Relaxed structures from a DFT study of Be on Al's site at the intrinsic stacking fault on (111) in AlSb (F-43m)

They can include metastable forms, forms that only their symmetry keeps from distorting, and reference structures, such as a clean host or a free molecule. Many lattices were held, and may come from another functional. Learned potentials proposed many of the starting structures, and made any amorphous part.

A periodic cell with the fault and no guest (14 Al and 14 Sb atoms), relaxed in r2SCAN:
28
Lattice="4.3706 0 0 2.1853 3.785 0 0 0 49.9914" pbc="T T T"
Sb 0 0 2.66
Al 4.371 2.523 3.552
Sb 4.371 2.523 6.228
Al 2.185 1.262 7.12
Sb 2.185 1.262 9.797
Al 0 0 10.688
Sb 0 0 13.365
Al 4.371 2.523 14.257
Sb 4.371 2.523 16.933
Al 2.185 1.262 17.825
Sb 2.185 1.262 20.501
Al 0 0 21.399
Sb 0 0 24.086
Al 2.185 1.262 24.986
Sb 2.185 1.262 27.673
Al 0 0 28.567
Sb 0 0 31.242
Al 4.371 2.523 32.134
Sb 4.371 2.523 34.81
Al 2.185 1.262 35.702
Sb 2.185 1.262 38.379
Al 0 0 39.27
Sb 0 0 41.947
Al 4.371 2.523 42.838
Sb 4.371 2.523 45.515
Al 2.185 1.262 46.407
Sb 2.185 1.262 49.083
Al 0 0 49.975

A periodic cell with the fault and a point defect at one site (95 Al, 1 Be and 96 Sb atoms, charge -1), relaxed in r2SCAN:
192
Lattice="13.1117 -7.5701 0 0 15.1401 0 0 0 28.5801" pbc="T T T"
Sb 6.556 -3.785 2.665
Sb 10.925 -3.784 2.662
Sb -0.001 0 2.663
Sb 4.37 0 2.663
Sb 8.741 0 2.665
Sb 2.185 3.785 2.663
Sb 6.556 3.786 2.662
Sb 10.925 3.785 2.665
Sb 0 7.571 2.665
Sb 4.37 7.571 2.665
Sb 8.74 7.57 2.665
Sb 2.185 11.354 2.662
Al 8.742 -5.047 3.564
Al 13.11 -5.046 3.56
Al 2.185 -1.263 3.56
Al 6.555 -1.261 3.562
Al 10.927 -1.262 3.563
Al 4.371 2.524 3.56
Al 8.74 2.523 3.564
Al 2.185 6.308 3.562
Al 6.554 6.308 3.564
Al 10.926 6.309 3.562
Al 0 10.095 3.563
Al 4.37 10.095 3.563
Sb 8.744 -5.049 6.239
Sb 2.184 -1.261 6.234
Sb 6.554 -1.261 6.237
Sb 10.929 -1.264 6.239
Sb -0.001 2.523 6.234
Sb 4.369 2.523 6.234
Sb 8.737 2.521 6.239
Sb 2.184 6.307 6.237
Sb 6.551 6.306 6.239
Sb 10.926 6.309 6.237
Sb -0.001 10.097 6.239
Sb 4.37 10.097 6.239
Al 10.931 -6.31 7.142
Al 4.368 -2.518 7.142
Al 8.74 -2.524 7.133
Al 2.184 1.262 7.135
Al 6.55 1.26 7.142
Al 10.925 1.262 7.134
Al 0.003 5.043 7.142
Al 4.366 5.043 7.142
Al 8.74 5.047 7.133
Al 2.184 8.832 7.133
Al 6.555 8.832 7.134
Al 0.001 12.622 7.142
Sb 10.94 -6.315 9.814
Sb 4.368 -2.508 9.814
Sb 8.741 -2.525 9.804
Sb 2.184 1.261 9.797
Sb 6.54 1.256 9.814
Sb 10.925 1.261 9.806
Sb 0.011 5.037 9.814
Sb 4.357 5.037 9.814
Sb 8.739 5.046 9.804
Sb 2.184 8.833 9.804
Sb 6.555 8.831 9.806
Sb 0.001 12.632 9.814
Al 6.551 -3.781 10.703
Al 10.929 -3.787 10.706
Al 8.734 0.002 10.702
Al 6.552 3.783 10.706
Al 10.93 3.789 10.702
Al 0 7.564 10.702
Al 4.369 7.564 10.702
Al 8.746 7.572 10.702
Al 2.185 11.358 10.706
Al 0.016 0.009 10.761
Al 4.353 0.009 10.76
Al 2.184 3.765 10.76
Sb 6.54 -3.773 13.386
Sb 10.934 -3.79 13.389
Sb 8.722 0.006 13.386
Sb 0.144 0.083 13.436
Sb 4.225 0.083 13.435
Sb 2.185 3.617 13.435
Sb 6.548 3.78 13.389
Sb 10.941 3.797 13.386
Sb 0.003 7.55 13.386
Sb 4.367 7.55 13.386
Sb 8.759 7.576 13.386
Sb 2.185 11.363 13.389
Al 10.987 -6.332 14.257
Al 4.359 -2.459 14.256
Al 8.743 -2.526 14.269
Al 6.493 1.238 14.256
Be 2.185 1.261 14.277
Al 10.926 1.261 14.269
Al 0.05 5.004 14.256
Al 4.319 5.004 14.256
Al 8.737 5.044 14.269
Al 2.185 8.835 14.269
Al 6.555 8.831 14.269
Al 0.011 12.681 14.256
Sb 2.185 1.261 16.791
Sb 10.94 -6.314 16.953
Sb 4.37 -2.509 16.952
Sb 8.743 -2.524 16.96
Sb 6.544 1.256 16.953
Sb 10.928 1.262 16.96
Sb 0.012 5.038 16.952
Sb 4.36 5.039 16.953
Sb 8.741 5.046 16.96
Sb 2.186 8.833 16.96
Sb 6.557 8.832 16.96
Sb 0.002 12.63 16.952
Al 6.549 -3.779 17.843
Al 10.935 -3.789 17.838
Al 0.052 0.029 17.82
Al 4.32 0.03 17.82
Al 8.733 0.004 17.843
Al 2.186 3.725 17.819
Al 6.549 3.781 17.838
Al 10.935 3.791 17.843
Al 0.002 7.56 17.843
Al 4.371 7.56 17.843
Al 8.751 7.574 17.843
Al 2.186 11.364 17.838
Sb 6.556 -3.784 20.524
Sb 10.93 -3.787 20.522
Sb 0.009 0.005 20.508
Sb 4.364 0.005 20.507
Sb 8.741 0.001 20.524
Sb 2.186 3.776 20.507
Sb 6.554 3.784 20.522
Sb 10.929 3.786 20.524
Sb 0.001 7.569 20.524
Sb 4.371 7.569 20.524
Sb 8.744 7.571 20.524
Sb 2.186 11.358 20.521
Al 8.744 -5.045 21.413
Al 2.187 -1.257 21.414
Al 6.547 -1.256 21.405
Al 10.927 -1.263 21.413
Al 0.006 2.521 21.414
Al 4.367 2.521 21.414
Al 8.741 2.525 21.413
Al 2.187 6.297 21.405
Al 6.558 6.307 21.413
Al 10.937 6.314 21.406
Al 0.003 10.094 21.413
Al 4.37 10.094 21.413
Sb 8.742 -5.046 24.096
Sb 2.186 -1.261 24.096
Sb 6.554 -1.26 24.09
Sb 10.927 -1.262 24.095
Sb 0.001 2.524 24.096
Sb 4.371 2.524 24.096
Sb 8.742 2.524 24.095
Sb 2.186 6.305 24.089
Sb 6.557 6.308 24.095
Sb 10.93 6.31 24.09
Sb 0.001 10.093 24.095
Sb 4.371 10.093 24.095
Al 10.928 -6.308 24.99
Al 4.372 -2.523 24.989
Al 8.739 -2.521 24.987
Al 2.186 1.262 24.991
Al 6.556 1.262 24.989
Al 10.928 1.262 24.99
Al 0.001 5.047 24.99
Al 4.371 5.047 24.989
Al 8.745 5.049 24.987
Al 2.186 8.829 24.987
Al 6.557 8.832 24.99
Al 0.001 12.618 24.99
Sb 10.926 -6.308 27.67
Sb 4.371 -2.523 27.669
Sb 8.74 -2.522 27.668
Sb 2.186 1.262 27.671
Sb 6.557 1.262 27.669
Sb 10.927 1.262 27.67
Sb 0 5.048 27.669
Sb 4.371 5.048 27.669
Sb 8.743 5.048 27.668
Sb 2.186 8.831 27.668
Sb 6.556 8.832 27.67
Sb 0 12.617 27.67
Al 6.557 -3.785 28.567
Al 10.926 -3.784 28.564
Al 0 0 28.566
Al 4.371 0 28.566
Al 8.742 0 28.567
Al 2.186 3.786 28.566
Al 6.557 3.786 28.564
Al 10.927 3.785 28.567
Al 0 7.571 28.567
Al 4.371 7.571 28.567
Al 8.741 7.57 28.567
Al 2.186 11.354 28.564

A periodic cell with the fault and a point defect at one site (95 Al, 1 Be and 96 Sb atoms, charge -1), relaxed in r2SCAN:
192
Lattice="13.1117 -7.5701 0 0 15.1401 0 0 0 28.5801" pbc="T T T"
Sb 6.562 -3.789 2.672
Sb 10.928 -3.786 2.67
Sb 0 0 2.668
Sb 4.369 -0.001 2.669
Sb 8.741 0 2.666
Sb 2.184 3.784 2.67
Sb 6.55 3.782 2.672
Sb 10.927 3.787 2.669
Sb 0 7.576 2.672
Sb 4.371 7.57 2.666
Sb 8.743 7.569 2.669
Sb 2.186 11.356 2.67
Al 8.748 -5.051 3.577
Al 2.184 -1.261 3.574
Al 6.556 -1.263 3.565
Al 10.927 -1.261 3.565
Al 0 2.521 3.574
Al 4.365 2.52 3.576
Al 8.741 2.524 3.565
Al 2.185 6.309 3.565
Al 6.556 6.308 3.565
Al 10.929 6.309 3.574
Al 0 10.1 3.577
Al 4.372 10.094 3.565
Sb 2.177 -1.257 6.243
Sb 6.556 -1.263 6.237
Sb 10.928 -1.261 6.238
Sb 0.001 2.512 6.244
Sb 8.741 2.525 6.237
Sb 2.185 6.308 6.238
Sb 6.557 6.307 6.237
Sb 10.937 6.314 6.243
Sb 4.372 10.094 6.237
Sb 8.759 -5.056 6.251
Sb 4.355 2.514 6.251
Sb 0.001 10.111 6.251
Al 4.363 -2.519 7.13
Al 8.742 -2.528 7.129
Al 6.553 1.264 7.129
Al 10.931 1.264 7.129
Al 0.001 5.037 7.13
Al 4.372 5.043 7.129
Al 8.751 5.052 7.13
Al 2.183 8.834 7.129
Al 6.561 8.834 7.129
Al 10.939 -6.315 7.191
Al 2.175 1.255 7.19
Al 0.001 12.629 7.191
Sb 4.365 -2.52 9.802
Sb 8.759 -2.535 9.802
Sb 6.537 1.254 9.801
Sb 10.929 1.282 9.802
Sb 0.001 5.039 9.802
Sb 4.355 5.035 9.801
Sb 8.749 5.051 9.802
Sb 6.576 8.823 9.801
Sb 2.184 8.851 9.802
Sb 11.072 -6.391 9.853
Sb 2.044 1.179 9.852
Sb 0.002 12.781 9.853
Al 6.556 -3.784 10.679
Al 10.94 -3.849 10.669
Be 0.003 0 10.686
Al 4.31 0.021 10.669
Al 8.742 0.001 10.682
Al 2.174 3.721 10.669
Al 6.559 3.787 10.679
Al 10.977 3.828 10.669
Al 0.001 7.568 10.679
Al 4.372 7.57 10.682
Al 8.805 7.592 10.669
Al 2.138 11.397 10.669
Sb 0 -0.001 13.207
Sb 6.557 -3.785 13.37
Sb 10.929 -3.798 13.366
Sb 4.358 0.005 13.366
Sb 8.742 0.001 13.373
Sb 2.184 3.771 13.366
Sb 6.557 3.785 13.37
Sb 10.938 3.794 13.366
Sb 0.001 7.57 13.37
Sb 4.372 7.57 13.373
Sb 8.755 7.575 13.365
Sb 2.176 11.362 13.366
Al 10.978 -6.337 14.24
Al 2.135 1.232 14.24
Al 0.001 12.675 14.24
Al 4.365 -2.52 14.256
Al 8.749 -2.529 14.262
Al 6.547 1.258 14.262
Al 10.928 1.271 14.262
Al 0.001 5.04 14.256
Al 4.363 5.04 14.262
Al 8.747 5.05 14.256
Al 2.185 8.84 14.262
Al 6.566 8.828 14.262
Sb 10.935 -6.313 16.94
Sb 2.177 1.257 16.94
Sb 0.001 12.626 16.94
Sb 4.371 -2.523 16.951
Sb 8.744 -2.524 16.955
Sb 6.554 1.261 16.955
Sb 10.927 1.265 16.955
Sb 0 5.047 16.951
Sb 4.369 5.045 16.955
Sb 8.742 5.047 16.95
Sb 2.186 8.834 16.955
Sb 6.559 8.831 16.955
Al 6.556 -3.784 17.847
Al 10.93 -3.792 17.842
Al 4.363 0.001 17.842
Al 8.742 0.001 17.848
Al 2.183 3.777 17.842
Al 6.557 3.786 17.847
Al 10.932 3.792 17.842
Al 0.001 7.57 17.847
Al 4.372 7.57 17.848
Al 8.75 7.572 17.842
Al 2.181 11.361 17.842
Al 0 0 17.854
Sb 6.555 -3.785 20.528
Sb 10.927 -3.787 20.525
Sb 0 0 20.533
Sb 4.368 0 20.524
Sb 8.741 0 20.528
Sb 2.184 3.783 20.525
Sb 6.556 3.785 20.528
Sb 10.927 3.786 20.524
Sb 0 7.57 20.528
Sb 4.37 7.57 20.528
Sb 8.743 7.57 20.524
Sb 2.184 11.356 20.525
Al 8.741 -5.047 21.421
Al 2.185 -1.262 21.424
Al 6.554 -1.261 21.421
Al 10.927 -1.264 21.421
Al 0 2.523 21.424
Al 4.37 2.523 21.421
Al 8.743 2.524 21.421
Al 2.185 6.306 21.421
Al 6.557 6.309 21.421
Al 10.926 6.308 21.424
Al 0 10.094 21.421
Al 4.369 10.094 21.421
Sb 8.741 -5.047 24.101
Sb 2.185 -1.262 24.104
Sb 6.555 -1.262 24.101
Sb 10.926 -1.263 24.101
Sb -0.001 2.524 24.104
Sb 4.37 2.523 24.101
Sb 8.741 2.523 24.101
Sb 2.184 6.308 24.101
Sb 6.556 6.308 24.101
Sb 10.925 6.308 24.104
Sb 0 10.093 24.101
Sb 4.37 10.094 24.101
Al 10.926 -6.309 24.999
Al 4.371 -2.524 25.001
Al 8.741 -2.524 24.998
Al 2.185 1.262 24.999
Al 6.555 1.262 24.998
Al 10.926 1.261 24.998
Al 0 5.047 25.001
Al 4.37 5.046 24.998
Al 8.74 5.046 25.001
Al 2.185 8.832 24.998
Al 6.555 8.832 24.997
Al 0 12.616 24.999
Sb 10.926 -6.309 27.676
Sb 4.372 -2.525 27.678
Sb 8.742 -2.524 27.675
Sb 2.185 1.261 27.676
Sb 6.555 1.261 27.675
Sb 10.926 1.262 27.675
Sb 0 5.048 27.679
Sb 4.369 5.046 27.675
Sb 8.739 5.045 27.678
Sb 2.185 8.832 27.675
Sb 6.556 8.831 27.675
Sb 0 12.616 27.676
Al 6.558 -3.787 28.576
Al 10.926 -3.786 28.575
Al 0 0 28.575
Al 4.37 0 28.575
Al 8.741 0 28.572
Al 2.185 3.784 28.575
Al 6.553 3.784 28.576
Al 10.926 3.785 28.575
Al 0 7.572 28.576
Al 4.37 7.57 28.572
Al 8.741 7.57 28.575
Al 2.185 11.355 28.575

A periodic cell with the fault and a point defect at one site (95 Al, 1 Be and 96 Sb atoms, charge -1), relaxed in r2SCAN:
192
Lattice="13.1117 -7.5701 0 0 15.1401 0 0 0 28.5801" pbc="T T T"
Sb 6.554 -3.785 2.655
Sb 10.927 -3.786 2.656
Sb 0.001 -0.001 2.658
Sb 4.371 -0.001 2.656
Sb 8.742 -0.001 2.659
Sb 2.186 3.784 2.656
Sb 6.558 3.785 2.655
Sb 10.927 3.784 2.656
Sb 0.001 7.567 2.655
Sb 4.371 7.569 2.659
Sb 8.742 7.569 2.656
Sb 2.186 11.354 2.656
Al 8.74 -5.047 3.551
Al 2.187 -1.263 3.554
Al 6.556 -1.262 3.555
Al 10.927 -1.263 3.555
Al 0.001 2.523 3.553
Al 4.373 2.523 3.551
Al 8.742 2.523 3.555
Al 2.186 6.307 3.555
Al 6.557 6.308 3.555
Al 10.927 6.307 3.553
Al 0.001 10.091 3.551
Al 4.371 10.093 3.555
Sb 8.741 -5.046 6.229
Sb 2.186 -1.262 6.231
Sb 6.556 -1.262 6.233
Sb 10.928 -1.262 6.233
Sb 0 2.523 6.23
Sb 4.372 2.524 6.229
Sb 8.741 2.524 6.233
Sb 2.185 6.308 6.233
Sb 6.556 6.308 6.233
Sb 10.927 6.308 6.23
Sb 0 10.092 6.229
Sb 4.371 10.094 6.233
Al 10.926 -6.308 7.127
Al 4.37 -2.523 7.133
Al 8.742 -2.524 7.13
Al 2.187 1.262 7.127
Al 6.556 1.261 7.131
Al 10.927 1.262 7.131
Al 0 5.045 7.133
Al 4.37 5.046 7.131
Al 8.743 5.047 7.133
Al 2.186 8.833 7.131
Al 6.557 8.831 7.13
Al 0 12.616 7.127
Sb 10.927 -6.308 9.799
Sb 4.368 -2.521 9.807
Sb 8.743 -2.525 9.805
Sb 2.184 1.261 9.8
Sb 6.553 1.261 9.805
Sb 10.927 1.265 9.805
Sb 0 5.044 9.807
Sb 4.368 5.045 9.805
Sb 8.744 5.049 9.807
Sb 2.185 8.835 9.805
Sb 6.558 8.831 9.805
Sb 0 12.619 9.8
Al 6.555 -3.784 10.706
Al 10.927 -3.79 10.715
Al 0 0.001 10.708
Al 4.366 0.003 10.715
Al 8.741 0.001 10.706
Al 2.185 3.78 10.716
Al 6.557 3.786 10.707
Al 10.931 3.789 10.715
Al 0 7.569 10.707
Al 4.371 7.571 10.706
Al 8.746 7.573 10.715
Al 2.181 11.359 10.715
Sb 6.553 -3.783 13.389
Sb 10.927 -3.8 13.399
Sb -0.001 0.001 13.383
Sb 4.356 0.008 13.399
Sb 8.741 0.001 13.39
Sb 2.183 3.77 13.4
Sb 6.558 3.787 13.389
Sb 10.939 3.795 13.399
Sb 0 7.568 13.39
Sb 4.37 7.57 13.39
Sb 8.754 7.578 13.399
Sb 2.172 11.365 13.399
Al 10.942 -6.317 14.35
Al 4.366 -2.52 14.295
Al 8.744 -2.526 14.29
Al 2.167 1.252 14.35
Al 6.55 1.261 14.29
Al 10.928 1.268 14.29
Al -0.001 5.043 14.295
Al 4.366 5.043 14.29
Al 8.744 5.05 14.295
Al 2.183 8.838 14.29
Al 6.56 8.831 14.29
Al -0.001 12.637 14.35
Sb 11.069 -6.39 17.025
Sb 4.361 -2.517 16.978
Sb 8.754 -2.534 16.974
Sb 2.043 1.179 17.025
Sb 6.539 1.258 16.974
Sb 10.931 1.281 16.974
Sb 0 5.035 16.978
Sb 4.357 5.034 16.974
Sb 8.752 5.054 16.978
Sb 2.181 8.85 16.974
Sb 6.573 8.827 16.974
Sb 0.001 12.783 17.025
Al 10.935 -3.849 17.838
Al 4.312 0.026 17.839
Al 2.177 3.721 17.839
Al 10.979 3.826 17.839
Al 8.801 7.596 17.838
Al 2.134 11.395 17.838
Al 6.551 -3.781 17.851
Be 0.002 0.001 17.859
Al 8.742 0.002 17.85
Al 6.562 3.789 17.851
Al 0 7.564 17.851
Al 4.371 7.57 17.85
Sb 0.001 -0.001 20.357
Sb 6.557 -3.785 20.53
Sb 10.936 -3.794 20.522
Sb 4.359 -0.004 20.522
Sb 8.742 0.001 20.528
Sb 2.176 3.775 20.522
Sb 6.555 3.785 20.53
Sb 10.931 3.798 20.522
Sb 0 7.57 20.53
Sb 4.37 7.569 20.528
Sb 8.754 7.567 20.522
Sb 2.183 11.367 20.522
Al 8.748 -5.05 21.409
Al 6.548 -1.257 21.408
Al 10.927 -1.272 21.408
Al 2.135 -1.233 21.383
Al 0 2.463 21.383
Al 4.365 2.519 21.409
Al 8.75 2.53 21.408
Al 2.185 6.297 21.408
Al 6.565 6.314 21.408
Al 10.978 6.338 21.383
Al 0.001 10.1 21.409
Al 4.363 10.098 21.408
Sb 8.743 -5.048 24.092
Sb 2.179 -1.259 24.073
Sb 6.554 -1.261 24.091
Sb 10.927 -1.265 24.091
Sb 0.001 2.512 24.073
Sb 4.37 2.521 24.093
Sb 8.745 2.525 24.091
Sb 2.185 6.304 24.091
Sb 6.559 6.309 24.091
Sb 10.936 6.312 24.073
Sb 0.001 10.094 24.092
Sb 4.368 10.093 24.091
Al 10.932 -6.312 24.981
Al 4.362 -2.519 24.973
Al 8.74 -2.525 24.982
Al 2.182 1.258 24.981
Al 6.558 1.264 24.982
Al 10.929 1.259 24.982
Al 0 5.033 24.973
Al 4.374 5.045 24.982
Al 8.752 5.053 24.973
Al 2.184 8.829 24.982
Al 6.556 8.833 24.982
Al 0.001 12.621 24.981
Sb 10.928 -6.31 27.663
Sb 4.368 -2.523 27.657
Sb 8.741 -2.524 27.664
Sb 2.186 1.26 27.663
Sb 6.557 1.262 27.664
Sb 10.928 1.259 27.664
Sb 0.001 5.041 27.657
Sb 4.372 5.045 27.664
Sb 8.746 5.048 27.657
Sb 2.185 8.829 27.664
Sb 6.556 8.831 27.664
Sb 0.001 12.616 27.663
Al 6.553 -3.784 28.555
Al 10.927 -3.787 28.556
Al 0.001 -0.001 28.559
Al 4.371 -0.001 28.556
Al 8.742 -0.001 28.559
Al 2.186 3.783 28.556
Al 6.561 3.786 28.555
Al 10.928 3.784 28.556
Al 0.001 7.564 28.555
Al 4.372 7.569 28.559
Al 8.742 7.569 28.556
Al 2.186 11.354 28.557

A periodic cell with the fault and a point defect at one site (95 Al, 1 Be and 96 Sb atoms, charge -1), relaxed in r2SCAN:
192
Lattice="13.1117 -7.5701 0 0 15.1401 0 0 0 28.5801" pbc="T T T"
Sb 6.555 -3.784 2.647
Sb 10.929 -3.786 2.648
Sb 0.008 0.005 2.628
Sb 4.363 0.005 2.628
Sb 8.74 0.001 2.647
Sb 2.186 3.776 2.628
Sb 6.554 3.784 2.648
Sb 10.928 3.787 2.647
Sb 0.001 7.569 2.647
Sb 4.371 7.569 2.647
Sb 8.743 7.571 2.647
Sb 2.186 11.358 2.648
Al 8.742 -5.045 3.538
Al 2.186 -1.255 3.536
Al 6.546 -1.255 3.529
Al 10.926 -1.262 3.538
Al 0.005 2.521 3.536
Al 4.366 2.521 3.536
Al 8.741 2.525 3.538
Al 2.186 6.298 3.529
Al 6.557 6.308 3.538
Al 10.937 6.315 3.529
Al 0.002 10.094 3.538
Al 4.369 10.094 3.538
Sb 8.741 -5.046 6.22
Sb 2.186 -1.261 6.218
Sb 6.553 -1.26 6.213
Sb 10.926 -1.261 6.22
Sb 0.001 2.523 6.218
Sb 4.37 2.523 6.218
Sb 8.742 2.524 6.22
Sb 2.186 6.306 6.213
Sb 6.557 6.309 6.22
Sb 10.93 6.31 6.213
Sb 0.001 10.093 6.22
Sb 4.371 10.093 6.22
Al 10.928 -6.308 7.112
Al 4.371 -2.522 7.112
Al 8.739 -2.521 7.11
Al 2.186 1.262 7.114
Al 6.556 1.262 7.112
Al 10.927 1.262 7.114
Al 0.001 5.046 7.112
Al 4.371 5.047 7.112
Al 8.745 5.049 7.111
Al 2.186 8.829 7.111
Al 6.556 8.832 7.114
Al 0.001 12.618 7.112
Sb 10.927 -6.309 9.791
Sb 4.371 -2.524 9.791
Sb 8.741 -2.523 9.79
Sb 2.186 1.262 9.793
Sb 6.557 1.261 9.791
Sb 10.927 1.262 9.793
Sb 0.001 5.047 9.791
Sb 4.371 5.047 9.791
Sb 8.743 5.047 9.79
Sb 2.186 8.831 9.79
Sb 6.556 8.832 9.793
Sb 0 12.617 9.791
Al 6.557 -3.785 10.696
Al 10.927 -3.785 10.693
Al 0.001 0 10.695
Al 4.371 0 10.694
Al 8.742 0 10.695
Al 2.186 3.785 10.694
Al 6.557 3.785 10.693
Al 10.927 3.785 10.695
Al 0.001 7.57 10.696
Al 4.371 7.57 10.695
Al 8.742 7.57 10.695
Al 2.186 11.355 10.693
Sb 6.557 -3.785 13.384
Sb 10.927 -3.786 13.382
Sb 0 -0.001 13.383
Sb 4.371 -0.001 13.382
Sb 8.741 -0.001 13.384
Sb 2.186 3.785 13.382
Sb 6.556 3.784 13.382
Sb 10.926 3.785 13.384
Sb 0.001 7.57 13.384
Sb 4.37 7.57 13.384
Sb 8.742 7.569 13.384
Sb 2.186 11.355 13.382
Al 10.927 -6.309 14.29
Al 4.37 -2.524 14.29
Al 8.743 -2.525 14.292
Al 2.186 1.261 14.29
Al 6.556 1.261 14.29
Al 10.926 1.261 14.289
Al 0 5.045 14.29
Al 4.371 5.046 14.29
Al 8.74 5.045 14.292
Al 2.186 8.833 14.292
Al 6.556 8.831 14.289
Al 0 12.616 14.29
Sb 10.929 -6.31 16.976
Sb 4.371 -2.522 16.976
Sb 8.747 -2.527 16.979
Sb 2.186 1.261 16.974
Sb 6.555 1.26 16.976
Sb 10.927 1.261 16.974
Sb 0.002 5.045 16.976
Sb 4.37 5.045 16.976
Sb 8.737 5.043 16.979
Sb 2.186 8.837 16.979
Sb 6.556 8.831 16.974
Sb 0.001 12.618 16.976
Al 6.557 -3.785 17.874
Al 10.933 -3.789 17.886
Al 0.003 0.001 17.882
Al 4.369 0.001 17.883
Al 8.742 -0.001 17.875
Al 2.186 3.782 17.883
Al 6.551 3.781 17.885
Al 10.927 3.785 17.875
Al 0.001 7.569 17.874
Al 4.371 7.569 17.874
Al 8.742 7.569 17.875
Al 2.186 11.361 17.886
Sb 6.556 -3.784 20.546
Sb 8.74 -0.001 20.546
Sb 10.927 3.786 20.546
Sb 0.002 7.568 20.546
Sb 4.37 7.568 20.546
Sb 8.743 7.569 20.546
Sb 10.943 -3.795 20.56
Sb 0.01 0.005 20.552
Sb 4.361 0.005 20.552
Sb 2.185 3.773 20.552
Sb 6.54 3.775 20.559
Sb 2.186 11.373 20.56
Al 8.745 -5.044 21.438
Al 6.547 -1.257 21.44
Al 10.926 -1.266 21.438
Al 8.738 2.526 21.438
Al 2.186 6.297 21.44
Al 6.557 6.304 21.438
Al 10.936 6.313 21.44
Al 0.004 10.094 21.438
Al 4.367 10.094 21.438
Al 2.186 -1.249 21.501
Al 0.012 2.516 21.501
Al 4.36 2.516 21.501
Sb 8.759 -5.053 24.111
Sb 6.547 -1.256 24.113
Sb 10.941 -1.274 24.111
Sb 8.723 2.517 24.111
Sb 2.185 6.297 24.113
Sb 6.541 6.296 24.111
Sb 10.936 6.313 24.113
Sb 0.004 10.112 24.111
Sb 4.367 10.112 24.111
Sb 2.186 -1.096 24.165
Sb 0.144 2.44 24.165
Sb 4.227 2.44 24.165
Al 10.988 -6.285 24.974
Al 4.32 -2.483 24.974
Al 8.737 -2.521 24.984
Be 2.186 1.262 24.993
Al 6.496 1.285 24.974
Al 10.927 1.262 24.986
Al 0.01 4.982 24.974
Al 4.361 4.982 24.974
Al 8.746 5.049 24.984
Al 2.186 8.826 24.984
Al 6.556 8.832 24.986
Al 0.051 12.657 24.974
Sb 2.185 1.262 27.491
Sb 10.938 -6.312 27.658
Sb 4.369 -2.511 27.658
Sb 8.743 -2.524 27.665
Sb 6.545 1.258 27.658
Sb 10.927 1.262 27.665
Sb 0.01 5.039 27.658
Sb 4.361 5.039 27.658
Sb 8.739 5.046 27.665
Sb 2.185 8.834 27.665
Sb 6.556 8.832 27.665
Sb 0.002 12.629 27.658
Al 6.549 -3.779 28.545
Al 10.934 -3.789 28.544
Al 0.052 0.03 28.518
Al 4.319 0.03 28.518
Al 8.733 0.004 28.544
Al 2.186 3.726 28.518
Al 6.549 3.781 28.544
Al 10.934 3.791 28.544
Al 0.002 7.561 28.545
Al 4.37 7.561 28.544
Al 8.75 7.574 28.544
Al 2.186 11.364 28.544
